Relaxed crystal structures

Li4Zr3O8 (P2/c), relaxed in r2SCAN+rVV10:
{"group": "P2/c", "cell": {"a": 5.337, "b": 6.142, "c": 10.01, "beta": 101.82}, "sites": [["Li", "2e", 0, 0.1149, 0.25], ["Li", "2f", 0.5, 0.8327, 0.25], ["Li", "4g", 0.2646, 0.3705, 0.4983], ["Zr", "2e", 0, 0.599, 0.25], ["Zr", "4g", 0.2691, 0.1392, 0.0254], ["O", "4g", 0.1053, 0.3721, 0.1265], ["O", "4g", 0.1154, 0.1305, 0.6218], ["O", "4g", 0.3483, 0.3604, 0.8853], ["O", "4g", 0.3651, 0.0994, 0.3868]]}

Li4Zr3O8 (C2/m), relaxed in r2SCAN+rVV10:
{"group": "C2/m", "cell": {"a": 10.891, "b": 6.333, "c": 5.122, "beta": 110.68}, "sites": [["Zr", "2b", 0, 0.5, 0], ["Zr", "4e", 0.25, 0.25, 0], ["Li", "4h", 0, 0.1947, 0.5], ["Li", "4i", 0.2387, 0, 0.4962], ["O", "4i", 0.3701, 0, 0.2332], ["O", "4i", 0.8609, 0, 0.2451], ["O", "8j", 0.1305, 0.2723, 0.2363]]}
